Relaxed surfaces of CsHf4N5O (R-3m)

Miller indices refer to the conventional cell with roughly a = 6.5 Å, c = 28.5 Å. A slab's termination, or an adsorbate's site, needn't be the most stable one. Unless it was free, the lattice is the bulk crystal's, which may come from another functional.

A (0001) slab (2 Cs, 8 Hf, 10 N and 2 O atoms), relaxed in r2SCAN+rVV10:
22
Lattice="6.4727 0 0 -3.2363 5.6055 0 0 0 26.1832" pbc="T T F"
Cs 0 0 8.427
N 1.584 0.914 10.753
N 4.889 0.914 10.753
O 0 3.737 10.818
N 3.236 3.777 10.753
Hf 3.236 1.868 11.597
Hf 0 1.848 11.695
Hf -1.636 4.681 11.695
Hf 1.636 4.681 11.695
N 0 0 13.092
N 3.236 0 13.092
N -1.618 2.803 13.092
N 1.618 2.803 13.092
Hf 1.6 0.924 14.488
Hf 4.872 0.924 14.488
Hf 3.236 3.757 14.488
Hf 0 3.737 14.587
N 0 1.829 15.43
O 3.236 1.868 15.365
N -1.652 4.691 15.43
N 1.652 4.691 15.43
Cs 0 0 17.756

A (0001) slab with H2O added as an adsorbate (2 Cs, 2 H, 8 Hf, 10 N and 3 O atoms), relaxed in r2SCAN+rVV10 with the first 17 atoms held:
25
Lattice="6.4727 0 0 -3.2363 5.6055 0 0 0 26.1832" pbc="T T F"
Cs 0 0 7.177
N 1.584 0.914 9.503
N 4.889 0.914 9.503
N 3.236 3.777 9.503
O 0 3.737 9.568
Hf 3.236 1.868 10.347
Hf 0 1.848 10.445
Hf -1.636 4.681 10.445
Hf 1.636 4.681 10.445
N 0 0 11.842
N 3.236 0 11.842
N -1.618 2.803 11.842
N 1.618 2.803 11.842
Hf 1.6 0.924 13.238
Hf 4.872 0.924 13.238
Hf 3.236 3.757 13.238
Hf 0 3.737 13.337
O 3.237 1.868 14.139
N 0.003 1.835 14.175
N -1.652 4.691 14.168
N 1.649 4.685 14.18
H 2.718 2.188 15.916
H 1.462 2.965 16.053
O 2.133 2.542 16.615
Cs -3.147 5.586 16.65

A (0001) slab with H2O added as an adsorbate (2 Cs, 2 H, 8 Hf, 10 N and 3 O atoms), relaxed in r2SCAN+rVV10 with the first 17 atoms held:
25
Lattice="6.4727 0 0 -3.2363 5.6055 0 0 0 26.1832" pbc="T T F"
Cs 0 0 7.177
N 1.584 0.914 9.503
N 4.889 0.914 9.503
N 3.236 3.777 9.503
O 0 3.737 9.568
Hf 3.236 1.868 10.347
Hf 0 1.848 10.445
Hf -1.636 4.681 10.445
Hf 1.636 4.681 10.445
N 0 0 11.842
N 3.236 0 11.842
N -1.618 2.803 11.842
N 1.618 2.803 11.842
Hf 1.6 0.924 13.238
Hf 4.872 0.924 13.238
Hf 3.236 3.757 13.238
Hf 0 3.737 13.337
O 3.236 1.869 14.105
N -0.003 1.834 14.194
N -1.65 4.687 14.193
N 1.646 4.687 14.154
H -0.953 4.062 15.933
H -0.228 2.777 15.965
O -0.541 3.462 16.596
Cs 2.885 5.379 16.681
